Relaxed structures from a DFT study of interstitial H in amorphous In-Zn oxide (In:Zn = 5:1)

They can include metastable forms and reference structures, such as a clean host or a free molecule. Learned potentials proposed many of the starting structures, and made any amorphous part.

A periodic cell (HIn60O102Zn12, charge +1), relaxed in r2SCAN:
175
Lattice="13.2354 0 0 0 13.2354 0 0 0 13.2354" pbc="T T T"
O 10.938 2.976 0.111
O 3.372 4.315 0.177
In 6.742 6.186 0.381
Zn 13.221 6.329 0.351
O 0.744 11.686 0.453
O 8.307 1.875 0.646
In 7.709 13.075 0.587
O 5.617 0 0.785
In 12.883 3.034 0.807
O 4.791 6.94 0.846
O 9.032 8.529 0.808
O 11.281 10.48 0.869
O 6.616 4.106 1.127
In 4.09 8.994 1.121
O 11.195 6.234 1.168
O 0.183 1.012 1.27
O 1.622 6.347 1.277
In 11.135 8.447 1.257
Zn 4.813 3.555 1.448
O 3.506 2.045 1.51
In 12.116 12.359 1.462
O 3.997 11.077 1.571
O 1.766 9.418 1.709
O 6.296 9.376 1.771
Zn 2.408 4.732 1.933
In 1.947 11.445 2.178
O 10.536 0.08 2.373
O 0.961 3.588 2.388
O 7.817 12.085 2.418
In 7.793 2.952 2.455
O 6.993 6.615 2.523
In 8.081 8.419 2.609
In 4.561 0.614 2.656
In 1.669 1.628 2.834
O 11.505 3.587 2.771
In 1.358 7.652 2.829
O 4.113 4.71 2.901
In 10.511 5.506 2.988
O 12.415 8.148 2.99
In 4.968 6.55 3.071
In 6.158 11.012 3.123
O 2.651 13.059 3.119
O 3.527 8.024 3.186
O 0.004 11.771 3.253
O 5.908 2.256 3.373
O 8.751 4.516 3.448
In 10.827 1.772 3.554
O 8.719 1.673 3.847
O 9.508 7.311 3.758
In 9.416 12.245 3.827
O 13.044 1.676 4.03
O 10.464 10.452 3.994
In 12.54 9.98 4.149
O 7.682 9.643 4.243
In 13.028 3.864 4.303
O 0.995 5.834 4.314
O 5.468 12.749 4.258
O 3.079 2.135 4.377
Zn 4.421 3.469 4.407
In 7.896 6.023 4.606
O 4.983 10.062 4.616
O 1.13 8.753 4.675
In 6.979 0.968 4.812
O 11.468 5.402 4.883
O 5.907 6.663 5.037
In 3.136 9.126 5.005
O 10.825 0.226 5.138
In 12.903 13.092 5.058
In 12.707 7.077 5.183
In 9.578 9.1 5.328
O 8.071 12.527 5.446
In 6.307 8.68 5.657
O 3.837 4.744 5.756
O 11.629 8.697 5.82
O 13.051 11.134 5.919
Zn 4.99 11.517 5.987
Zn 2.303 1.964 6.081
O 8.234 7.726 6.132
O 11.24 2.968 6.172
O 0.876 3.483 6.186
In 1.884 5.338 6.213
O 1.264 0.369 6.299
O 6.416 2.315 6.334
Zn 10.193 4.574 6.285
O 8.186 4.935 6.409
O 4.08 8.051 6.541
O 3.151 10.659 6.544
In 10.223 1.237 6.903
In 4.828 6.085 6.974
O 0.276 6.492 7.041
O 6.561 10.115 7.067
In 1.548 11.799 7.146
O 9.807 10.316 7.254
In 11.961 10.056 7.42
In 7.967 11.662 7.365
O 5.574 12.544 7.545
In 5.257 1.312 7.69
O 3.332 1.986 7.797
In 12.807 2.827 7.756
O 12.086 0.863 7.861
In 7.243 3.623 7.853
O 10.308 5.75 7.901
In 8.359 6.656 7.894
Zn 3.653 9.283 7.977
O 9.001 0.072 8.093
O 2.853 5.702 8.078
O 9.211 2.841 8.212
O 6.192 7.148 8.237
O 5.297 4.482 8.495
In 12.13 6.411 8.578
O 0.014 11.283 8.554
Zn 6.681 9.174 8.849
O 11.539 8.548 8.895
O 2.772 12.281 8.955
In 3.294 3.828 9.081
O 6.585 1.893 9.249
O 1.212 2.817 9.188
Zn 4.754 11.799 9.21
O 12.126 4.211 9.288
O 7.907 5.147 9.36
O 8.392 8.094 9.449
O 2.31 9 9.403
In 9.67 9.772 9.399
O 4.923 9.868 9.357
O 7.797 10.856 9.429
In 2.209 0.978 9.615
In 9.94 4.313 9.633
In 2.16 6.902 9.645
In 11.889 12.997 9.637
In 8.681 1.352 9.722
In 5.976 5.94 10.02
In 1.396 10.986 10.14
O 0.155 6.753 10.216
O 10.67 11.425 10.213
O 10.737 1.323 10.372
O 3.698 2.231 10.472
O 0.592 13.125 10.538
O 4.188 7.025 10.591
Zn 5.475 1.284 10.752
In 0.449 4.041 10.85
O 2.35 5.014 10.751
O 10.559 6.012 10.907
Zn 7.402 11.984 10.913
O 5.454 12.57 10.886
In 12.175 8.32 10.976
In 3.97 9.134 11.079
O 8.943 3.106 11.157
O 13.17 10.099 11.304
In 8.918 7.234 11.402
O 10.19 8.98 11.459
O 8.161 0.431 11.589
O 2.721 10.772 11.756
O 5.905 5.039 11.869
O 7.03 7.728 12.083
O 2.905 0.317 12.345
O 0.994 2.463 12.267
In 10.489 11.05 12.272
In 10.064 1.407 12.373
In 7.334 3.478 12.428
O 5.563 2.149 12.509
In 3.538 6.133 12.485
O 5.239 10.014 12.537
In 0.802 0.269 12.595
In 3.184 2.393 12.598
O 12.787 4.753 12.618
O 2.795 8.188 12.631
O 8.276 11.271 12.644
O 11.354 12.974 12.744
In 10.604 4.938 12.784
O 8.584 5.466 12.813
In 4.293 11.995 12.758
O 12.726 8.095 13.044
In 1.103 9.621 12.962
H 5.658 1.374 13.147
In 7.231 9.539 13.098

A periodic cell (HIn60O102Zn12, charge +1), relaxed in HSE06:
175
Lattice="13.2354 0 0 0 13.2354 0 0 0 13.2354" pbc="T T T"
O 10.939 2.985 0.098
O 3.388 4.339 0.153
In 6.763 6.188 0.384
Zn 13.216 6.328 0.353
O 0.721 11.701 0.416
In 7.699 13.067 0.589
O 8.304 1.854 0.654
In 12.88 3.018 0.786
O 4.82 6.965 0.84
O 5.623 13.217 0.762
O 9.06 8.581 0.864
O 11.291 10.479 0.854
O 6.63 4.104 1.115
In 4.126 9.021 1.106
O 0.19 1.01 1.241
O 11.181 6.234 1.19
O 1.596 6.357 1.312
In 11.158 8.456 1.26
O 3.873 11.071 1.424
In 12.106 12.364 1.43
O 3.522 2.06 1.494
Zn 4.823 3.568 1.451
O 1.671 9.437 1.722
O 6.309 9.444 1.813
Zn 2.403 4.734 1.906
In 1.912 11.459 2.14
O 0.956 3.577 2.356
O 7.886 12.105 2.425
O 10.613 0.08 2.456
In 7.791 2.942 2.451
O 6.984 6.63 2.511
In 4.582 0.589 2.596
In 8.087 8.399 2.624
In 1.678 1.633 2.819
O 11.497 3.584 2.8
In 1.354 7.68 2.828
O 4.118 4.741 2.883
In 10.5 5.493 3.001
O 12.406 8.153 3.01
O 2.666 13.071 3.048
In 4.969 6.577 3.061
O 3.54 8.06 3.157
O 13.232 11.762 3.237
O 5.912 2.233 3.342
In 6.324 11.011 3.255
O 8.723 4.53 3.422
In 10.832 1.785 3.599
O 9.488 7.287 3.788
O 8.725 1.689 3.852
In 9.469 12.251 3.855
O 13.055 1.683 4.026
O 10.474 10.446 4.043
In 12.548 9.973 4.153
O 5.486 12.751 4.215
In 13.049 3.868 4.283
O 0.98 5.816 4.333
O 7.708 9.603 4.269
O 3.027 2.16 4.379
Zn 4.357 3.49 4.381
In 7.891 6.013 4.617
O 5.015 10.062 4.639
O 1.155 8.741 4.675
In 6.988 0.964 4.791
O 11.467 5.394 4.882
O 5.918 6.672 5.023
In 3.16 9.124 4.995
In 12.903 13.076 5.008
O 10.84 0.247 5.185
In 12.706 7.061 5.185
In 9.6 9.067 5.344
O 8.047 12.486 5.41
O 3.812 4.782 5.74
In 6.315 8.668 5.695
O 11.645 8.678 5.831
O 13.032 11.131 5.908
Zn 4.965 11.521 5.989
Zn 2.259 1.952 6.085
O 11.234 2.965 6.233
O 0.851 3.485 6.199
In 1.86 5.327 6.229
O 8.24 7.723 6.158
O 1.251 0.332 6.254
O 6.438 2.289 6.329
Zn 10.207 4.584 6.306
O 8.191 4.932 6.411
O 4.104 8.055 6.526
O 3.128 10.646 6.534
In 10.262 1.237 6.96
In 4.813 6.084 6.965
O 0.248 6.47 7.045
O 6.595 10.121 7.073
In 1.53 11.788 7.129
O 9.826 10.305 7.265
In 8.009 11.647 7.348
In 11.968 10.046 7.418
O 5.519 12.56 7.528
In 5.247 1.322 7.669
O 3.328 1.991 7.787
In 12.8 2.844 7.782
In 7.248 3.61 7.839
O 12.099 0.88 7.94
O 10.301 5.751 7.932
In 8.351 6.647 7.905
Zn 3.648 9.272 7.971
O 8.975 0.087 8.073
O 2.845 5.702 8.077
O 9.201 2.839 8.243
O 6.183 7.122 8.226
O 5.282 4.467 8.473
O 0.039 11.245 8.538
In 12.122 6.413 8.591
O 11.535 8.551 8.901
Zn 6.696 9.197 8.858
O 2.741 12.298 8.939
In 3.278 3.82 9.071
O 6.567 1.889 9.225
O 1.209 2.811 9.193
Zn 4.726 11.798 9.191
O 12.124 4.211 9.314
O 7.887 5.133 9.344
O 2.328 8.967 9.403
In 9.683 9.766 9.407
O 4.921 9.864 9.35
O 7.832 10.863 9.421
O 8.391 8.09 9.453
In 2.198 0.982 9.614
In 9.924 4.309 9.646
In 8.655 1.346 9.724
In 2.155 6.888 9.652
In 11.879 13.008 9.698
In 5.955 5.903 9.986
In 1.405 10.977 10.121
O 0.147 6.777 10.206
O 10.709 11.397 10.237
O 10.691 1.304 10.396
O 3.685 2.233 10.461
O 4.194 7.016 10.598
O 0.589 13.127 10.558
Zn 5.472 1.279 10.742
O 2.337 5.011 10.73
In 0.454 4.038 10.857
O 10.53 5.984 10.92
Zn 7.375 11.977 10.908
O 5.434 12.563 10.865
In 12.181 8.342 10.975
In 3.977 9.13 11.072
O 8.914 3.105 11.16
O 13.228 10.065 11.294
In 8.921 7.233 11.396
O 10.191 8.97 11.458
O 8.117 0.434 11.573
O 2.736 10.769 11.712
O 5.927 5.066 11.857
O 7.085 7.747 12.146
O 2.942 0.339 12.335
O 1.017 2.471 12.265
In 10.434 11.046 12.292
In 10.015 1.428 12.382
In 7.33 3.499 12.425
O 5.571 2.16 12.491
In 3.588 6.155 12.486
O 5.263 9.997 12.519
In 0.876 0.279 12.601
In 3.202 2.414 12.588
O 12.788 4.747 12.621
O 2.823 8.2 12.65
O 8.25 11.274 12.65
In 4.292 11.981 12.723
In 10.607 4.949 12.803
O 8.593 5.465 12.824
O 11.208 12.967 12.793
O 12.718 8.091 13.037
In 1.123 9.616 12.96
H 5.669 1.391 13.119
In 7.235 9.549 13.143

A periodic cell (HIn60O102Zn12, charge +1), relaxed in r2SCAN:
175
Lattice="13.2354 0 0 0 13.2354 0 0 0 13.2354" pbc="T T T"
O 10.942 2.985 0.113
H 5.567 0.923 0.23
O 3.364 4.295 0.184
Zn 13.227 6.324 0.346
In 6.77 6.188 0.392
O 0.752 11.685 0.451
In 7.774 13.07 0.588
O 5.639 0.032 0.738
O 8.326 1.863 0.661
In 12.896 3.051 0.783
O 9.024 8.529 0.819
O 4.809 6.93 0.852
O 11.276 10.469 0.858
O 6.628 4.11 1.131
In 4.087 8.978 1.123
O 11.19 6.229 1.165
O 0.15 1.012 1.256
O 1.601 6.34 1.306
In 11.129 8.438 1.255
Zn 4.823 3.521 1.422
In 12.103 12.346 1.446
O 3.499 2.002 1.545
O 4.045 11.097 1.611
O 1.809 9.419 1.696
O 6.286 9.367 1.774
Zn 2.414 4.726 1.922
In 1.952 11.444 2.173
O 10.502 0.052 2.352
O 0.956 3.59 2.391
O 7.759 12.087 2.42
In 7.797 2.953 2.455
O 7.003 6.621 2.536
In 8.076 8.439 2.623
In 1.612 1.621 2.802
O 11.496 3.58 2.774
In 1.358 7.654 2.837
O 4.124 4.693 2.886
In 4.423 0.75 2.965
In 10.504 5.504 2.986
O 12.416 8.152 2.984
In 4.972 6.538 3.063
In 6.062 11.037 3.08
O 3.531 8.015 3.193
O 13.215 11.758 3.235
O 2.548 13.04 3.208
O 5.927 2.299 3.442
In 10.824 1.75 3.523
O 8.75 4.513 3.456
O 8.723 1.665 3.84
O 9.509 7.314 3.76
In 9.387 12.229 3.821
O 13.036 1.672 4.026
O 10.45 10.447 3.986
In 12.526 9.976 4.146
In 13.007 3.865 4.308
O 0.982 5.831 4.326
O 7.677 9.658 4.252
O 5.468 12.766 4.319
O 3.154 2.088 4.35
Zn 4.446 3.512 4.426
In 7.896 6.026 4.607
O 4.973 10.07 4.616
O 1.128 8.756 4.674
In 7.009 0.982 4.851
O 11.457 5.4 4.884
O 5.901 6.657 5.038
In 3.134 9.125 5.01
In 12.908 13.079 5.04
O 10.829 0.225 5.122
In 12.696 7.073 5.19
In 9.57 9.101 5.33
O 8.088 12.537 5.466
In 6.307 8.682 5.645
O 3.826 4.745 5.763
O 11.624 8.699 5.816
O 13.05 11.13 5.914
Zn 5.015 11.487 6.036
Zn 2.318 1.949 6.056
O 8.229 7.725 6.133
O 11.253 2.97 6.183
O 0.895 3.461 6.164
In 1.871 5.335 6.221
O 1.268 0.364 6.284
Zn 10.188 4.566 6.292
O 6.424 2.304 6.374
O 8.184 4.932 6.411
O 4.082 8.053 6.544
O 3.153 10.653 6.555
In 10.238 1.228 6.9
In 4.825 6.089 6.976
O 0.257 6.474 7.047
O 6.549 10.123 7.059
In 1.547 11.794 7.14
O 9.805 10.312 7.255
In 11.961 10.053 7.42
In 7.97 11.663 7.38
O 5.592 12.543 7.58
In 5.263 1.308 7.74
O 3.335 1.983 7.768
In 12.813 2.829 7.752
O 12.096 0.86 7.865
In 7.247 3.623 7.867
O 10.304 5.74 7.908
In 8.363 6.651 7.891
Zn 3.646 9.277 7.986
O 9.02 0.068 8.101
O 2.85 5.7 8.074
O 9.216 2.84 8.216
O 6.198 7.15 8.229
O 5.3 4.484 8.495
O 0.014 11.282 8.549
In 12.123 6.396 8.597
Zn 6.677 9.171 8.844
O 11.541 8.544 8.896
O 2.769 12.27 8.953
In 3.302 3.817 9.075
O 1.215 2.818 9.173
Zn 4.752 11.796 9.23
O 6.594 1.893 9.282
O 12.13 4.203 9.295
O 7.906 5.149 9.37
O 8.393 8.091 9.443
O 2.302 8.995 9.407
In 9.673 9.765 9.397
O 4.921 9.863 9.364
O 7.798 10.848 9.43
In 2.201 0.973 9.583
In 9.939 4.301 9.647
In 11.884 13.007 9.646
In 8.682 1.352 9.726
In 2.161 6.892 9.651
In 5.984 5.949 10.013
In 1.388 10.979 10.136
O 0.159 6.749 10.224
O 10.671 11.425 10.205
O 10.74 1.347 10.374
O 3.697 2.191 10.436
O 0.595 13.125 10.538
O 4.192 7.029 10.557
O 2.371 5 10.742
Zn 5.514 1.286 10.833
In 0.47 4.027 10.852
O 10.566 6.012 10.898
Zn 7.4 11.975 10.918
O 5.456 12.553 10.905
In 12.174 8.315 10.978
In 3.966 9.118 11.08
O 8.908 3.108 11.177
O 13.167 10.096 11.308
In 8.912 7.229 11.392
O 10.188 8.975 11.456
O 8.174 0.416 11.592
O 2.711 10.753 11.757
O 5.852 5.09 11.883
O 7.024 7.736 12.075
O 1.03 2.46 12.274
In 10.489 11.043 12.261
O 2.916 0.296 12.382
In 10.059 1.425 12.373
In 7.236 3.421 12.414
O 5.524 2.158 12.544
In 3.63 6.088 12.453
In 0.819 0.277 12.594
In 3.268 2.366 12.585
O 12.786 4.755 12.605
O 2.811 8.154 12.63
O 5.223 10.004 12.554
O 8.275 11.261 12.652
In 4.275 11.967 12.745
O 11.334 12.971 12.737
In 10.591 4.94 12.78
O 8.581 5.488 12.787
O 12.727 8.091 13.046
In 1.111 9.604 12.956
In 7.227 9.53 13.105

A periodic cell (HIn60O102Zn12, charge +1), relaxed in HSE06:
175
Lattice="13.2354 0 0 0 13.2354 0 0 0 13.2354" pbc="T T T"
O 10.944 3 0.104
H 5.559 0.896 0.235
O 3.383 4.319 0.159
Zn 13.223 6.325 0.343
In 6.789 6.19 0.391
O 0.721 11.701 0.406
In 7.757 13.06 0.588
O 5.64 0.015 0.728
O 8.324 1.834 0.678
In 12.897 3.036 0.754
O 4.835 6.962 0.845
O 11.286 10.469 0.841
O 9.05 8.583 0.87
O 6.644 4.106 1.116
In 4.108 9.009 1.108
O 0.16 1.013 1.222
O 11.178 6.231 1.189
O 1.574 6.344 1.339
In 11.15 8.448 1.255
Zn 4.833 3.533 1.423
O 3.89 11.082 1.439
In 12.093 12.353 1.412
O 3.514 2.018 1.535
O 1.703 9.425 1.703
O 6.297 9.45 1.817
Zn 2.412 4.726 1.892
In 1.909 11.449 2.126
O 10.594 0.064 2.444
O 0.953 3.577 2.358
O 7.85 12.111 2.432
In 7.798 2.945 2.451
O 6.99 6.637 2.52
In 8.08 8.415 2.633
In 1.618 1.623 2.783
O 11.491 3.584 2.809
In 1.348 7.678 2.834
In 4.427 0.743 2.946
O 4.128 4.724 2.868
In 10.497 5.498 3.001
In 4.969 6.566 3.048
O 12.403 8.156 3.003
O 2.552 13.044 3.136
O 3.539 8.051 3.164
O 13.204 11.745 3.216
In 6.281 11.024 3.253
O 5.935 2.286 3.424
O 8.725 4.532 3.425
In 10.834 1.774 3.577
O 9.484 7.294 3.791
O 8.734 1.69 3.853
In 9.458 12.246 3.855
O 13.055 1.68 4.021
O 10.457 10.442 4.038
In 12.532 9.968 4.148
O 3.148 2.074 4.339
In 13.032 3.874 4.286
O 0.971 5.812 4.346
O 7.692 9.617 4.274
O 5.495 12.77 4.282
Zn 4.397 3.526 4.398
In 7.889 6.013 4.616
O 5.003 10.071 4.644
O 1.15 8.741 4.675
In 7.026 0.982 4.838
O 11.457 5.398 4.886
O 5.91 6.662 5.022
In 3.155 9.123 4.996
In 12.913 13.062 4.987
O 10.85 0.251 5.177
In 12.701 7.059 5.197
In 9.59 9.068 5.346
O 8.067 12.493 5.429
O 3.804 4.772 5.745
In 6.308 8.662 5.691
O 11.639 8.68 5.828
O 13.032 11.127 5.899
Zn 2.294 1.93 6.045
Zn 4.998 11.476 6.061
O 1.259 0.329 6.236
O 11.251 2.97 6.241
O 0.882 3.455 6.167
In 1.853 5.32 6.235
O 8.231 7.727 6.158
Zn 10.206 4.58 6.313
O 6.453 2.278 6.376
O 8.191 4.932 6.413
O 4.105 8.053 6.524
O 3.129 10.635 6.546
In 10.278 1.234 6.96
In 4.811 6.082 6.963
O 0.235 6.447 7.053
O 6.576 10.134 7.062
In 1.53 11.785 7.121
O 9.822 10.303 7.265
In 11.967 10.044 7.416
In 8.012 11.652 7.364
O 5.544 12.559 7.574
In 5.257 1.319 7.724
O 3.336 1.99 7.752
In 12.816 2.843 7.771
O 12.108 0.88 7.949
In 7.255 3.613 7.855
O 10.298 5.744 7.938
In 8.356 6.645 7.903
Zn 3.639 9.26 7.978
O 8.993 0.09 8.082
O 2.845 5.697 8.07
O 6.188 7.128 8.213
O 9.209 2.843 8.252
O 5.287 4.471 8.472
O 0.041 11.239 8.527
In 12.116 6.395 8.609
O 11.535 8.546 8.899
Zn 6.691 9.196 8.853
O 2.736 12.286 8.937
In 3.289 3.807 9.062
O 1.215 2.809 9.175
Zn 4.721 11.794 9.218
O 6.577 1.892 9.264
O 12.133 4.202 9.314
O 7.887 5.138 9.353
O 8.388 8.091 9.446
O 2.318 8.959 9.403
In 9.685 9.76 9.404
O 4.917 9.857 9.354
O 7.831 10.858 9.421
In 2.191 0.973 9.588
In 8.654 1.349 9.732
In 9.924 4.3 9.663
In 2.156 6.876 9.654
In 11.868 13.024 9.712
In 5.963 5.917 9.977
In 1.392 10.966 10.113
O 0.152 6.771 10.212
O 10.706 11.401 10.23
O 10.691 1.334 10.406
O 3.685 2.193 10.42
O 4.195 7.018 10.563
O 0.586 13.126 10.556
O 2.36 4.995 10.717
Zn 5.511 1.275 10.827
In 0.476 4.025 10.855
O 10.541 5.986 10.907
Zn 7.37 11.968 10.912
O 5.433 12.543 10.89
In 12.176 8.332 10.973
In 3.971 9.112 11.07
O 8.874 3.113 11.187
O 13.218 10.06 11.292
In 8.914 7.23 11.391
O 10.187 8.968 11.453
O 8.123 0.422 11.577
O 2.719 10.746 11.709
O 5.874 5.117 11.869
O 7.071 7.756 12.132
O 1.052 2.469 12.267
In 10.427 11.04 12.282
O 2.952 0.318 12.358
In 10.004 1.453 12.39
In 7.213 3.433 12.402
O 5.523 2.172 12.525
In 3.673 6.112 12.456
O 5.244 9.987 12.527
In 0.892 0.288 12.595
In 3.293 2.386 12.572
O 12.79 4.749 12.604
O 2.833 8.165 12.643
O 8.244 11.264 12.656
In 4.261 11.947 12.715
In 10.594 4.955 12.799
O 8.598 5.511 12.798
O 11.172 12.966 12.792
In 1.124 9.596 12.947
O 12.716 8.086 13.034
In 7.221 9.541 13.147

A periodic cell (HIn60O102Zn12, charge +1), relaxed in r2SCAN:
175
Lattice="13.2354 0 0 0 13.2354 0 0 0 13.2354" pbc="T T T"
O 10.925 3.015 0.085
O 3.448 4.303 0.132
Zn 0.028 6.318 0.301
In 6.834 6.229 0.407
O 0.735 11.704 0.427
In 7.565 13.046 0.581
In 12.869 3.038 0.78
O 4.848 6.899 0.832
O 9.028 8.535 0.822
O 8.608 1.567 0.928
O 11.284 10.46 0.895
O 6.764 4.086 1.049
O 11.193 6.219 1.145
In 4.081 8.894 1.095
O 0.143 1.008 1.241
O 5.574 12.833 1.15
O 1.604 6.3 1.309
In 11.137 8.418 1.266
Zn 4.939 3.498 1.364
In 12.117 12.357 1.428
O 3.51 2.058 1.524
O 3.889 10.91 1.618
O 1.582 9.394 1.727
Zn 2.487 4.685 1.834
O 6.303 9.392 1.767
H 9.921 0.622 1.862
In 1.891 11.4 2.185
O 1.001 3.58 2.336
In 7.872 2.927 2.432
O 10.575 0.227 2.488
O 7.029 6.662 2.53
O 7.875 12.056 2.456
In 8.094 8.516 2.636
In 4.493 0.727 2.805
In 1.642 1.607 2.783
O 11.536 3.592 2.782
O 4.197 4.671 2.821
In 1.341 7.614 2.84
In 5.953 11.182 2.863
In 10.54 5.522 2.985
O 12.384 8.094 3.036
In 4.987 6.533 3.055
O 3.521 7.997 3.139
O 2.598 13.03 3.112
O 13.178 11.793 3.232
O 5.961 2.302 3.36
O 8.785 4.515 3.442
O 9.532 7.322 3.743
O 8.742 1.705 3.931
In 10.836 1.95 3.917
In 9.36 12.215 3.932
O 10.503 10.487 4.016
O 13.079 1.691 4.059
In 12.559 9.963 4.14
In 13.128 3.925 4.208
O 3.133 2.091 4.336
O 1 5.848 4.329
O 7.78 9.695 4.295
O 5.47 12.803 4.317
Zn 4.414 3.507 4.378
O 5.016 10.107 4.515
In 7.915 6.043 4.579
O 1.155 8.766 4.659
In 6.971 1.03 4.846
O 11.485 5.37 4.896
In 3.173 9.166 4.94
O 5.918 6.69 5.011
In 12.933 13.076 5.045
O 10.852 0.144 5.174
In 12.684 7.07 5.199
In 9.604 9.102 5.341
In 6.339 8.733 5.574
O 8.133 12.683 5.588
O 3.812 4.787 5.698
O 11.645 8.709 5.835
O 13.101 11.12 5.907
Zn 2.311 1.952 6.037
O 11.082 2.848 6.037
Zn 5.035 11.532 5.955
O 8.243 7.718 6.114
O 0.849 3.482 6.155
Zn 10.162 4.538 6.245
In 1.866 5.344 6.238
O 1.236 0.394 6.353
O 6.369 2.328 6.375
O 8.164 4.926 6.388
O 4.079 8.08 6.493
O 3.185 10.69 6.502
In 10.151 1.13 6.942
In 4.825 6.118 6.918
O 6.535 10.131 7.036
O 0.259 6.489 7.056
In 1.568 11.79 7.137
O 9.814 10.338 7.262
In 11.971 10.073 7.423
In 7.925 11.666 7.414
O 5.587 12.541 7.581
O 3.327 2.007 7.749
In 12.799 2.804 7.718
In 5.247 1.304 7.759
O 12.027 0.889 7.905
In 7.228 3.627 7.854
O 10.306 5.704 7.865
In 8.371 6.642 7.858
Zn 3.65 9.297 7.941
O 2.869 5.711 8.057
O 9.189 2.81 8.222
O 6.201 7.175 8.18
O 9.022 13.233 8.229
O 5.3 4.519 8.467
O 0 11.322 8.55
In 12.106 6.388 8.593
Zn 6.665 9.167 8.812
O 11.535 8.546 8.888
O 2.764 12.275 8.95
In 3.322 3.823 9.073
O 1.206 2.819 9.15
Zn 4.745 11.797 9.235
O 6.572 1.907 9.291
O 12.121 4.174 9.252
O 4.91 9.865 9.341
O 7.9 5.156 9.363
O 8.405 8.09 9.398
O 2.29 9.021 9.364
In 9.676 9.784 9.395
O 7.779 10.821 9.444
In 2.191 0.984 9.549
In 9.937 4.285 9.617
In 2.144 6.912 9.611
In 11.862 13.01 9.685
In 8.642 1.354 9.766
In 5.967 6.02 9.951
In 1.379 10.992 10.136
O 0.155 6.747 10.208
O 10.671 11.417 10.266
O 10.696 1.32 10.439
O 3.71 2.164 10.415
O 4.167 7.069 10.51
O 0.592 13.142 10.561
O 2.38 5.007 10.708
In 0.49 4.008 10.839
O 10.58 6.006 10.839
Zn 5.557 1.233 10.896
Zn 7.377 11.963 10.915
O 5.435 12.515 10.937
In 12.163 8.317 10.965
In 3.942 9.145 11.062
O 8.883 3.115 11.178
In 8.91 7.228 11.326
O 13.175 10.08 11.293
O 10.17 8.97 11.452
O 8.04 0.453 11.625
O 5.817 5.193 11.831
O 2.694 10.757 11.765
O 7.031 7.739 12.043
In 7.153 3.574 12.227
O 1.076 2.465 12.277
In 10.405 11.019 12.32
O 2.991 0.29 12.432
In 9.974 1.434 12.417
In 3.673 6.09 12.399
O 5.592 2.223 12.525
In 0.92 0.299 12.609
In 3.35 2.361 12.572
O 12.798 4.744 12.577
O 2.812 8.143 12.638
O 5.208 9.977 12.551
O 8.217 11.261 12.646
In 10.605 4.965 12.744
O 8.587 5.52 12.7
In 4.285 11.935 12.825
O 11.122 12.948 12.877
O 12.707 8.072 13.025
In 1.092 9.6 12.954
In 7.214 9.512 13.088
